Relaxed point defects in CdCa3O4 (I4/mmm)

Each is one defect in a periodic cell, named by the atoms that it adds and removes. Nearby atoms may have rearranged, and its site needn't be the most stable one. Unless it was free, the lattice is the bulk crystal's, which may come from another functional.

Na in place of one Ca atom (Ca23Cd8NaO32, charge -1), relaxed in r2SCAN:
64
Lattice="-9.5452 0 0 0 -9.5452 0 -4.7726 -4.7726 9.5173" pbc="T T T"
Cd -9.546 -9.516 0.027
Cd -4.772 -9.532 0.003
Ca -7.191 -7.158 0.029
Ca -2.354 -7.158 0.028
Cd -9.545 -4.798 0.024
Cd -4.772 -4.78 0.004
Ca -7.166 -2.386 0.002
O -4.773 -2.384 0.001
Ca -2.378 -2.385 0.004
O -9.544 -9.599 2.382
O -4.772 -9.556 2.386
Ca -7.188 -9.509 2.373
Ca -2.358 -9.512 2.371
Na -9.551 -7.162 2.371
O -7.104 -7.152 2.368
Ca -4.771 -7.163 2.371
O -2.441 -7.154 2.365
Ca -7.189 -4.796 2.37
O -4.773 -4.768 2.39
Ca -2.358 -4.799 2.373
O -9.545 -4.716 2.379
Ca -9.544 -2.384 2.377
O -7.151 -2.381 2.356
Ca -4.772 -2.389 2.374
O -2.393 -2.383 2.358
Ca -9.546 -9.51 4.721
Ca -4.772 -9.532 4.739
Cd -11.905 -7.156 4.721
Cd -7.186 -7.157 4.722
Ca -9.546 -4.801 4.719
Ca -4.773 -4.776 4.745
Cd -11.92 -2.382 4.743
Cd -7.168 -2.385 4.742
O -4.772 -2.382 4.747
O -9.543 -11.928 4.762
O -7.16 -9.545 4.754
O -2.385 -9.546 4.753
O -9.545 -7.155 4.815
O -4.771 -7.154 4.762
O -7.161 -4.77 4.751
O -2.386 -4.766 4.753
Ca -9.545 -11.932 7.131
Ca -4.773 -11.932 7.119
Ca -11.931 -9.538 7.13
O -9.545 -9.548 7.113
Ca -7.157 -9.538 7.132
O -4.772 -9.544 7.102
Ca -9.548 -7.161 7.143
Ca -4.775 -7.158 7.133
Ca -11.93 -4.769 7.13
O -9.543 -4.771 7.112
Ca -7.154 -4.769 7.129
O -4.77 -4.773 7.107
O -11.929 -11.927 7.152
O -7.161 -11.927 7.151
O -11.934 -7.154 7.159
O -7.16 -7.154 7.159
O -4.773 -11.929 9.444
O -9.545 -11.928 9.501
O -11.929 -9.545 9.507
O -7.16 -9.545 9.509
O -4.771 -7.157 9.503
O -11.927 -4.771 9.508
O -7.163 -4.77 9.507

Na in place of one Ca atom (Ca23Cd8NaO32, charge +1, atomic moments summing to 1.8 μB), relaxed in r2SCAN:
64
Lattice="-9.5452 0 0 0 -9.5452 0 -4.7726 -4.7726 9.5173" pbc="T T T"
Cd -9.545 -9.519 0.025
Cd -4.772 -9.535 0.002
Ca -7.181 -7.158 0.031
Ca -2.363 -7.158 0.032
Cd -9.545 -4.795 0.025
Cd -4.772 -4.779 0.003
Ca -7.159 -2.384 0.005
O -4.773 -2.386 0
Ca -2.387 -2.384 0.005
O -9.545 -9.601 2.357
O -4.772 -9.551 2.372
Ca -7.188 -9.512 2.373
Ca -2.357 -9.512 2.374
Na -9.549 -7.16 2.37
O -7.103 -7.155 2.385
Ca -4.773 -7.158 2.368
O -2.443 -7.155 2.385
Ca -7.188 -4.8 2.373
O -4.771 -4.765 2.374
Ca -2.357 -4.798 2.375
O -9.544 -4.716 2.358
Ca -9.544 -2.385 2.379
O -7.151 -2.383 2.373
Ca -4.771 -2.386 2.376
O -2.392 -2.382 2.372
Ca -9.547 -9.52 4.715
Ca -4.772 -9.542 4.74
Cd -11.908 -7.156 4.722
Cd -7.182 -7.156 4.72
Ca -9.547 -4.792 4.715
Ca -4.772 -4.77 4.743
Cd -11.922 -2.383 4.743
Cd -7.166 -2.384 4.744
O -4.773 -2.384 4.748
O -9.543 -11.929 4.759
O -7.161 -9.535 4.755
O -2.385 -9.538 4.754
O -9.546 -7.156 4.801
O -4.771 -7.156 4.762
O -7.162 -4.777 4.755
O -2.385 -4.775 4.755
O -11.933 -11.929 7.136
Ca -9.547 -11.93 7.128
O -7.159 -11.928 7.136
Ca -4.773 -11.931 7.113
Ca -11.926 -9.544 7.128
O -9.543 -9.543 7.129
Ca -7.16 -9.544 7.13
O -4.771 -9.541 7.128
O -11.934 -7.156 7.139
Ca -9.547 -7.158 7.148
O -7.158 -7.156 7.137
Ca -4.773 -7.157 7.131
Ca -11.928 -4.768 7.13
O -9.544 -4.772 7.128
Ca -7.159 -4.767 7.131
O -4.772 -4.773 7.13
O -9.544 -11.928 9.502
O -4.772 -11.928 9.459
O -11.934 -9.546 9.507
O -7.154 -9.546 9.508
O -4.773 -7.16 9.502
O -11.935 -4.769 9.508
O -7.156 -4.768 9.509
